Relaxed structures from a DFT study of the N vacancy at the threading screw (c-type) dislocation in GaN (P63mc)

They can include metastable forms and reference structures, such as a clean host or a free molecule. Learned potentials proposed many of the starting structures, and made any amorphous part.

The defect in the dipole's cell (Ga336N335, charge +1), relaxed in r2SCAN:
671
Lattice="17.5781 -19.2567 2.5678 20.6375 19.2567 -2.5087 0 0 10.3674" pbc="T T T"
N 15.377 13.307 -1.403
N 16.964 10.539 -1.343
N 23.312 10.564 -1.297
N 24.896 13.33 -1.293
N 20.137 10.554 -1.243
N 18.545 13.316 -1.2
N 21.722 13.325 -1.166
N 20.116 16.085 -0.966
N 23.294 16.093 -1.001
Ga 13.748 8.702 -0.92
Ga 26.505 8.751 -0.863
Ga 15.344 11.457 -0.807
Ga 15.34 5.951 -0.657
Ga 16.937 8.706 -0.684
Ga 23.319 8.734 -0.652
Ga 24.92 11.484 -0.726
Ga 24.898 5.998 -0.641
Ga 20.128 8.721 -0.592
Ga 18.532 11.463 -0.624
Ga 21.727 11.473 -0.597
Ga 16.933 14.211 -0.589
Ga 18.533 5.966 -0.502
Ga 21.719 5.983 -0.494
Ga 20.126 14.214 -0.472
Ga 23.321 14.224 -0.515
N 4.253 3.241 -0.264
Ga 16.944 3.213 -0.321
Ga 20.125 3.225 -0.263
Ga 23.284 3.244 -0.311
Ga 18.518 16.955 -0.265
Ga 21.707 16.964 -0.241
N 32.777 3.202 -0.072
Ga 12.197 0.46 0.018
Ga 15.381 0.465 -0.006
Ga 18.561 0.468 0.013
Ga 21.727 0.478 0.032
Ga 24.867 0.498 0.028
N 7.499 3.231 0.05
N 9.266 0.387 0.229
Ga 2.639 2.287 0.215
Ga 5.833 2.287 0.342
Ga 34.46 2.255 0.336
Ga 23.374 -2.272 0.397
N 28.253 -3.158 0.487
Ga 13.824 -2.286 0.481
N 9.054 5.953 0.496
N 31.212 5.953 0.506
Ga 26.554 -2.255 0.634
Ga 31.219 2.281 0.61
N 10.621 8.708 0.691
Ga 24.977 -5.023 0.788
N 8.949 -3.15 0.773
N 10.74 3.215 0.803
N 29.513 3.243 0.829
Ga 32.868 5.016 0.838
N 29.655 8.726 0.756
N 7.432 -5.929 0.921
Ga 12.244 -5.026 0.908
Ga 10.635 -2.245 0.935
Ga 9.053 2.385 0.866
Ga 7.397 5.033 0.864
N 12.222 5.947 0.969
N 28.06 5.977 0.991
N 13.792 8.701 1.036
Ga 10.654 -7.772 1.146
Ga 26.57 -7.78 1.078
N 31.371 -3.156 1.128
Ga 8.987 7.781 1.144
N 26.481 8.735 1.091
N 15.39 11.445 1.146
Ga 28.153 -4.996 1.186
N 24.898 11.497 1.229
N 5.816 -3.166 1.31
N 15.369 5.922 1.3
N 24.897 5.958 1.312
N 16.962 8.69 1.27
N 23.311 8.722 1.301
N 18.553 11.465 1.33
Ga 29.739 -7.786 1.441
Ga 9.065 -4.985 1.363
N 13.798 3.137 1.438
N 26.469 3.175 1.408
Ga 10.583 5.025 1.386
Ga 29.709 5.074 1.435
N 20.136 8.708 1.361
N 21.725 11.48 1.357
N 16.978 14.223 1.365
N 23.31 14.252 1.439
Ga 7.479 -7.768 1.507
N 34.519 -3.167 1.493
Ga 29.726 -2.207 1.527
N 18.548 5.935 1.453
N 21.724 5.949 1.46
Ga 12.163 7.788 1.533
N 20.14 14.235 1.481
N 16.967 3.166 1.636
N 23.317 3.186 1.644
Ga 28.108 7.827 1.587
Ga 13.755 10.538 1.641
Ga 31.325 -5.03 1.671
N 7.164 -0.374 1.655
N 20.144 3.18 1.693
Ga 26.52 10.576 1.73
N 18.554 16.989 1.687
N 21.719 17.001 1.713
Ga 5.877 -5.03 1.783
N 1.027 -0.41 1.833
N 4.168 -0.391 1.794
N 32.862 -0.368 1.786
N 28.238 0.373 1.756
Ga 15.344 7.784 1.838
Ga 15.369 13.258 1.829
Ga 7.399 -2.254 1.883
N 36.068 -0.411 1.888
Ga 13.749 5.028 1.867
Ga 26.511 5.064 1.871
Ga 24.922 7.818 1.873
Ga 16.948 10.529 1.888
Ga 23.33 10.564 1.934
Ga 24.929 13.322 1.936
N 29.551 -0.269 2.04
N 12.25 0.287 1.974
N 15.411 0.393 1.95
N 18.585 0.417 1.969
N 21.769 0.425 1.989
N 24.97 0.416 1.989
Ga 28.085 2.293 1.958
Ga 18.539 7.793 2.001
Ga 21.73 7.808 2.014
Ga 20.137 10.548 1.988
Ga 18.544 13.286 2.03
Ga 32.901 -2.289 2.104
Ga 12.229 2.217 2.052
Ga 16.944 5.042 2.102
Ga 23.323 5.063 2.113
Ga 21.734 13.303 2.063
N 18.614 -16.024 2.231
Ga 4.252 -2.279 2.178
N 2.625 2.351 2.17
Ga 20.135 5.052 2.176
Ga 23.327 16.057 2.226
N 15.396 -16.031 2.275
N 17.014 -2.34 2.28
N 20.205 -2.328 2.269
Ga 8.807 0.342 2.302
Ga 15.376 2.286 2.32
Ga 24.908 2.312 2.329
N 34.449 2.347 2.29
N 5.809 2.38 2.291
Ga 20.135 16.038 2.263
N 13.836 -2.365 2.433
N 23.409 -2.323 2.356
Ga 18.553 2.298 2.406
Ga 21.733 2.307 2.417
N 16.998 -13.294 2.485
N 20.213 -13.285 2.497
N 18.611 -5.076 2.485
N 21.81 -5.065 2.537
N 13.776 -13.307 2.632
N 18.606 -10.553 2.597
N 17.007 -7.821 2.626
N 20.211 -7.81 2.613
N 15.417 -5.086 2.583
N 26.642 -2.344 2.609
Ga 34.482 0.44 2.633
Ga 2.607 0.462 2.573
Ga 5.721 0.474 2.574
Ga 31.376 0.542 2.631
Ga 37.662 0.451 2.639
N 31.256 2.423 2.61
N 23.428 -13.287 2.682
N 15.397 -10.564 2.675
N 21.816 -10.546 2.677
N 25.009 -5.051 2.744
Ga 17 -0.457 2.704
Ga 20.174 -0.449 2.713
Ga 17.023 -16.978 2.776
N 13.81 -7.824 2.794
N 23.414 -7.801 2.753
Ga 13.844 -0.462 2.752
Ga 23.358 -0.438 2.752
Ga 26.56 -0.443 2.784
N 8.967 2.268 2.821
N 7.426 5.061 2.818
N 32.85 5.078 2.793
N 12.195 -10.548 2.913
N 25.018 -10.548 2.911
N 12.232 -5.096 2.86
N 10.68 -2.426 2.895
Ga 18.611 -14.223 3.042
N 26.604 -7.794 3.035
Ga 18.611 -3.206 2.981
Ga 21.797 -3.195 3.023
Ga 4.209 3.214 2.962
Ga 15.419 -14.232 3.103
Ga 21.797 -14.22 3.135
N 10.61 -7.777 3.103
N 28.202 -5.057 3.145
Ga 15.442 -3.215 3.067
Ga 10.717 -0.538 3.103
N 9.034 7.77 3.103
Ga 17.017 -11.476 3.226
Ga 20.204 -11.467 3.23
Ga 17.026 -5.967 3.202
Ga 20.206 -5.956 3.182
Ga 24.994 -3.174 3.201
Ga 32.898 3.196 3.184
Ga 15.429 -8.728 3.337
Ga 18.613 -8.717 3.251
Ga 21.798 -8.709 3.319
Ga 23.389 -5.945 3.313
N 9.012 -4.995 3.324
Ga 7.382 3.181 3.262
N 10.629 4.972 3.348
Ga 13.827 -11.479 3.38
Ga 23.387 -11.467 3.395
N 29.786 -7.794 3.398
Ga 13.853 -5.979 3.382
Ga 12.303 -3.243 3.363
N 29.645 5.031 3.373
Ga 24.977 -8.71 3.535
N 7.435 -7.758 3.464
N 29.926 -2.479 3.469
N 12.205 7.755 3.491
N 28.07 7.795 3.539
Ga 12.241 -8.708 3.572
Ga 26.559 -5.95 3.608
N 31.416 -5.082 3.62
N 13.79 10.533 3.598
Ga 10.653 -11.463 3.697
Ga 10.657 -5.935 3.728
N 5.847 -4.983 3.741
Ga 28.193 -3.234 3.717
Ga 8.982 5.928 3.721
Ga 31.312 5.955 3.732
N 26.488 10.564 3.684
N 7.433 -2.174 3.842
N 13.796 4.986 3.825
N 26.467 5.049 3.821
N 15.376 7.766 3.794
N 24.896 7.803 3.826
N 16.964 10.538 3.842
N 15.378 13.306 3.782
Ga 9.066 -8.691 3.913
Ga 28.151 -8.711 3.866
N 28.003 2.289 3.9
Ga 10.574 8.703 3.919
N 20.138 10.552 3.941
N 23.313 10.562 3.887
N 24.897 13.327 3.892
Ga 29.75 -5.966 4.028
Ga 9.082 -3.166 3.977
N 12.243 2.174 3.997
Ga 10.568 3.139 3.996
Ga 29.681 3.21 3.983
N 18.551 7.781 3.954
N 21.724 7.795 3.967
Ga 29.708 8.724 3.986
N 18.547 13.312 3.985
N 21.724 13.322 4.017
Ga 7.48 -5.928 4.149
N 32.997 -2.274 4.055
N 4.259 -2.234 4.134
Ga 29.736 -0.696 4.1
N 16.966 5.012 4.056
N 20.139 5.028 4.129
N 23.307 5.041 4.065
Ga 12.154 5.934 4.196
Ga 28.105 5.982 4.215
N 20.123 16.079 4.218
N 23.297 16.091 4.182
N 15.383 2.245 4.274
N 24.882 2.289 4.277
Ga 13.748 8.702 4.264
Ga 26.517 8.735 4.319
Ga 31.395 -3.302 4.376
N 18.557 2.264 4.36
N 21.728 2.276 4.37
Ga 15.344 11.456 4.377
Ga 5.9 -3.175 4.535
N 2.653 0.501 4.525
N 5.855 0.536 4.506
Ga 15.341 5.951 4.527
Ga 24.915 5.993 4.541
Ga 16.937 8.705 4.5
Ga 23.323 8.731 4.531
Ga 24.923 11.479 4.458
N 31.354 0.368 4.565
N 34.514 0.476 4.586
N 37.687 0.49 4.592
Ga 26.502 3.265 4.625
Ga 20.13 8.719 4.592
Ga 18.534 11.46 4.561
Ga 21.729 11.471 4.587
Ga 16.936 14.206 4.596
N 17.012 -16.918 4.731
Ga 34.531 -3.238 4.719
N 13.777 -0.512 4.708
N 16.977 -0.494 4.658
N 20.158 -0.484 4.667
N 23.317 -0.476 4.704
N 26.41 -0.472 4.738
Ga 13.742 3.199 4.661
Ga 18.536 5.965 4.682
Ga 21.725 5.981 4.69
Ga 20.129 14.21 4.713
Ga 23.322 14.222 4.669
N 18.6 -3.23 4.936
Ga 7.511 -0.403 4.894
N 4.257 3.242 4.919
Ga 16.949 3.213 4.863
Ga 20.137 3.225 4.921
Ga 23.317 3.246 4.869
Ga 18.525 16.947 4.916
Ga 21.71 16.962 4.943
N 18.607 -14.175 4.997
N 15.393 -3.237 5.023
N 21.806 -3.222 4.979
Ga 32.936 -0.544 5.039
Ga 4.266 -0.449 5.027
Ga 28.023 0.504 4.953
N 15.406 -14.181 5.057
N 21.805 -14.165 5.088
N 20.213 -5.965 5.137
Ga 1.069 -0.464 5.062
Ga 36.105 -0.483 5.108
N 10.467 -0.408 5.083
N 32.843 3.195 5.138
N 17.007 -11.445 5.179
N 20.211 -11.438 5.183
N 18.61 -8.706 5.204
N 17.005 -5.972 5.156
N 25.02 -3.213 5.161
Ga 12.198 0.46 5.202
Ga 15.383 0.465 5.178
Ga 18.564 0.468 5.197
Ga 21.733 0.481 5.216
Ga 24.88 0.511 5.204
N 7.501 3.232 5.234
N 13.804 -11.45 5.335
N 23.415 -11.446 5.349
N 15.404 -8.712 5.291
N 21.817 -8.703 5.273
N 13.796 -5.969 5.339
N 23.422 -5.961 5.27
N 12.168 -3.211 5.326
N 9.267 0.388 5.413
Ga 2.644 2.287 5.398
Ga 15.43 -16.062 5.494
Ga 18.611 -16.051 5.458
N 12.199 -8.708 5.529
N 25.021 -8.712 5.492
Ga 17.006 -2.287 5.509
Ga 20.192 -2.282 5.496
Ga 34.496 2.245 5.511
Ga 5.835 2.287 5.526
N 26.626 -5.946 5.568
Ga 23.38 -2.267 5.58
Ga 17.018 -13.305 5.714
Ga 20.2 -13.296 5.726
N 10.608 -11.468 5.653
N 10.592 -5.94 5.687
Ga 18.61 -5.039 5.715
N 28.259 -3.151 5.676
Ga 13.825 -2.286 5.665
Ga 31.387 2.065 5.746
N 9.055 5.954 5.68
N 31.241 5.955 5.688
Ga 18.611 -10.546 5.827
N 28.2 -8.722 5.823
Ga 20.206 -7.79 5.843
Ga 15.426 -5.042 5.813
Ga 21.797 -5.031 5.766
Ga 26.563 -2.24 5.816
Ga 13.841 -13.306 5.866
Ga 23.382 -13.3 5.908
Ga 15.427 -10.551 5.906
Ga 21.797 -10.543 5.906
N 9.021 -8.704 5.869
Ga 17.019 -7.796 5.856
N 10.622 8.711 5.875
N 29.665 8.721 5.942
Ga 13.835 -7.794 6.024
Ga 23.392 -7.786 5.982
N 29.792 -5.945 5.985
Ga 24.98 -5.018 5.972
N 8.949 -3.149 5.957
N 29.746 3.128 5.992
N 10.742 3.216 5.987
Ga 7.398 5.034 6.048
Ga 32.88 4.989 6.004
Ga 24.982 -10.55 6.139
Ga 12.245 -10.545 6.141
N 7.432 -5.929 6.105
Ga 12.245 -5.025 6.091
Ga 10.635 -2.245 6.119
Ga 9.054 2.386 6.05
N 12.223 5.948 6.153
N 28.092 5.939 6.168
N 13.792 8.704 6.22
Ga 10.653 -7.77 6.33
Ga 26.571 -7.777 6.263
N 31.385 -3.156 6.311
Ga 8.988 7.782 6.328
N 26.493 8.722 6.274
N 15.388 11.453 6.331
Ga 28.156 -4.989 6.374
N 24.901 11.492 6.413
Ga 9.065 -4.985 6.547
N 5.816 -3.167 6.494
Ga 29.745 4.991 6.532
N 15.371 5.923 6.484
N 24.911 5.952 6.498
N 16.962 8.693 6.454
N 20.137 8.709 6.546
N 23.315 8.719 6.485
N 18.55 11.47 6.514
N 21.725 11.48 6.541
Ga 29.739 -7.785 6.625
N 13.8 3.138 6.622
N 26.528 3.176 6.579
Ga 10.584 5.026 6.57
N 18.55 5.935 6.637
N 21.73 5.948 6.644
N 16.971 14.239 6.551
N 23.31 14.251 6.623
Ga 7.479 -7.769 6.691
N 34.525 -3.176 6.679
Ga 29.757 -2.179 6.709
Ga 12.163 7.79 6.717
Ga 28.123 7.8 6.748
N 20.137 14.238 6.666
N 7.166 -0.374 6.838
N 16.97 3.166 6.82
N 23.337 3.184 6.825
Ga 13.755 10.542 6.825
Ga 31.326 -5.029 6.854
N 28.264 0.387 6.917
N 20.152 3.18 6.876
Ga 26.524 10.567 6.91
N 18.546 16.997 6.87
N 21.714 17.002 6.897
Ga 5.878 -5.031 6.967
N 1.036 -0.413 7.017
N 4.171 -0.392 6.977
N 32.927 -0.409 7.006
Ga 26.532 5.056 7.046
Ga 15.344 7.785 7.022
Ga 15.364 13.269 7.012
Ga 7.4 -2.254 7.067
N 36.097 -0.422 7.065
N 15.413 0.393 7.134
Ga 28.168 2.301 7.083
Ga 13.749 5.028 7.051
Ga 24.928 7.813 7.054
Ga 16.946 10.533 7.072
Ga 23.331 10.562 7.117
Ga 24.929 13.319 7.119
N 29.581 -0.212 7.209
N 12.251 0.287 7.157
N 18.587 0.417 7.153
N 21.774 0.426 7.173
N 24.982 0.417 7.168
Ga 12.23 2.218 7.236
Ga 18.539 7.794 7.184
Ga 21.733 7.808 7.196
Ga 20.136 10.551 7.172
Ga 18.538 13.294 7.214
Ga 21.732 13.304 7.247
Ga 32.91 -2.302 7.315
Ga 16.945 5.043 7.285
Ga 23.331 5.061 7.293
N 18.622 -16.023 7.413
Ga 4.253 -2.28 7.362
N 2.629 2.35 7.354
Ga 20.138 5.053 7.359
Ga 20.127 16.043 7.446
Ga 23.324 16.058 7.41
N 15.418 -16.033 7.452
N 17.015 -2.34 7.464
N 20.207 -2.327 7.452
N 23.412 -2.32 7.539
Ga 8.809 0.342 7.485
Ga 15.377 2.287 7.503
Ga 24.938 2.312 7.493
N 34.491 2.32 7.475
N 5.811 2.38 7.475
N 13.836 -2.365 7.616
Ga 18.557 2.299 7.589
Ga 21.743 2.308 7.597
N 17.004 -13.294 7.669
N 20.216 -13.284 7.681
N 18.612 -5.075 7.669
N 21.812 -5.064 7.721
Ga 31.491 0.747 7.715
N 13.789 -13.306 7.825
N 18.608 -10.552 7.781
N 17.008 -7.82 7.81
N 20.212 -7.809 7.797
N 15.418 -5.086 7.767
N 26.645 -2.331 7.792
Ga 34.519 0.41 7.821
Ga 37.675 0.447 7.824
Ga 2.612 0.461 7.757
Ga 5.723 0.474 7.758
N 23.43 -13.286 7.866
N 15.399 -10.563 7.861
N 21.817 -10.545 7.86
N 23.415 -7.799 7.937
N 25.012 -5.046 7.927
Ga 13.844 -0.462 7.936
Ga 17.002 -0.456 7.887
Ga 20.177 -0.448 7.897
Ga 23.365 -0.434 7.934
Ga 17.035 -16.98 7.956
N 13.811 -7.823 7.978
N 12.233 -5.096 8.044
Ga 26.572 -0.428 7.967
N 8.968 2.268 8.005
N 32.811 5.003 7.968
N 7.426 5.062 8.002
N 12.2 -10.548 8.098
N 25.02 -10.545 8.095
N 10.68 -2.426 8.079
Ga 4.211 3.214 8.146
Ga 18.615 -14.223 8.226
N 26.606 -7.787 8.219
Ga 18.613 -3.206 8.165
Ga 21.799 -3.193 8.206
Ga 15.426 -14.236 8.284
Ga 21.799 -14.219 8.318
N 10.611 -7.778 8.287
N 28.207 -5.039 8.332
Ga 15.442 -3.215 8.25
Ga 10.718 -0.538 8.287
Ga 32.93 3.126 8.336
N 9.034 7.77 8.286
Ga 17.019 -11.476 8.409
Ga 20.205 -11.466 8.414
Ga 18.614 -8.716 8.435
Ga 17.026 -5.967 8.386
Ga 20.208 -5.955 8.366
Ga 24.998 -3.168 8.382
Ga 7.383 3.181 8.446
Ga 15.43 -8.728 8.521
Ga 21.799 -8.708 8.502
Ga 23.392 -5.943 8.496
N 9.012 -4.996 8.508
Ga 12.303 -3.244 8.546
N 10.629 4.972 8.532
N 29.611 5.028 8.51
Ga 13.829 -11.482 8.563
Ga 23.389 -11.465 8.579
N 7.437 -7.76 8.648
N 29.786 -7.788 8.582
Ga 13.854 -5.979 8.566
Ga 24.979 -8.707 8.718
N 29.924 -2.419 8.655
N 12.205 7.756 8.675
N 28.061 7.818 8.708
Ga 12.242 -8.71 8.756
Ga 26.564 -5.941 8.79
N 31.41 -5.063 8.805
N 13.79 10.533 8.781
Ga 10.66 -11.474 8.882
Ga 10.658 -5.936 8.911
N 5.847 -4.984 8.925
Ga 28.202 -3.207 8.894
Ga 8.982 5.928 8.904
Ga 31.288 5.923 8.918
N 26.486 10.571 8.865
Ga 28.152 -8.708 9.049
N 7.431 -2.174 9.026
N 27.87 2.23 9.047
N 13.795 4.986 9.009
N 26.457 5.041 9.012
N 15.376 7.766 8.978
N 24.894 7.805 9.009
Ga 9.068 -8.695 9.095
N 18.55 7.782 9.137
N 21.722 7.796 9.15
Ga 10.574 8.702 9.102
Ga 29.749 -5.959 9.211
Ga 9.082 -3.166 9.161
Ga 29.773 -0.585 9.199
N 12.242 2.174 9.18
Ga 10.567 3.139 9.18
N 16.964 5.012 9.24
N 23.298 5.039 9.247
Ga 29.709 8.724 9.168
Ga 7.48 -5.93 9.332
N 4.257 -2.234 9.318
N 32.971 -2.237 9.267
N 20.134 5.028 9.312
N 24.824 2.267 9.448
Ga 29.181 3.465 9.406
Ga 12.154 5.934 9.38
Ga 28.052 6.049 9.41
N 15.38 2.245 9.457
N 18.55 2.263 9.543
Ga 31.375 -3.28 9.562
N 21.708 2.271 9.551
Ga 5.899 -3.176 9.719
N 2.649 0.501 9.71
N 5.852 0.535 9.69
N 31.34 0.596 9.662
N 16.974 -0.495 9.842
N 34.504 0.49 9.776
N 37.677 0.491 9.778
Ga 13.74 3.2 9.844
Ga 26.393 3.25 9.83
N 17.023 -16.922 9.914
Ga 34.515 -3.215 9.907
N 13.776 -0.513 9.892
N 20.154 -0.486 9.851
N 23.308 -0.484 9.887
N 26.399 -0.488 9.928
N 18.597 -3.232 10.12
Ga 7.509 -0.404 10.078
N 15.401 -14.191 10.241
N 18.605 -14.176 10.181
N 15.391 -3.239 10.207
N 21.802 -3.226 10.162
Ga 1.063 -0.462 10.246
Ga 32.874 -0.454 10.185
Ga 4.263 -0.449 10.211
Ga 28.015 0.462 10.169
N 21.805 -14.165 10.272
N 17.003 -5.976 10.34
N 20.211 -5.967 10.32
N 25.013 -3.22 10.343
Ga 36.091 -0.477 10.3
N 10.466 -0.409 10.267
N 17.003 -11.449 10.363
N 20.209 -11.439 10.367
N 18.608 -8.708 10.388
N 13.791 -11.475 10.52
N 23.414 -11.446 10.533
N 15.399 -8.721 10.476
N 21.816 -8.704 10.457
N 13.794 -5.973 10.523
N 23.419 -5.964 10.453
N 12.167 -3.212 10.51
Ga 18.617 -16.051 10.643
Ga 15.45 -16.066 10.689
N 12.196 -8.719 10.713
N 25.02 -8.713 10.675
N 26.624 -5.949 10.75
Ga 17.004 -2.288 10.693
Ga 20.189 -2.284 10.68
N 10.603 -11.495 10.842
Ga 17.015 -13.306 10.898
Ga 20.199 -13.296 10.91
N 10.592 -5.942 10.871
Ga 18.608 -5.041 10.899
Ga 21.795 -5.034 10.95
Ga 13.824 -13.336 11.044
Ga 18.608 -10.548 11.011
N 28.2 -8.722 11.007
Ga 17.015 -7.801 11.04
Ga 20.204 -7.791 11.027
Ga 15.424 -5.044 10.997
Ga 23.381 -13.3 11.092
Ga 15.418 -10.564 11.089
Ga 21.795 -10.543 11.089
N 9.023 -8.706 11.052
Ga 13.832 -7.8 11.208
Ga 23.391 -7.788 11.166
N 29.792 -5.947 11.168
Ga 12.238 -10.558 11.325
Ga 24.982 -10.551 11.322
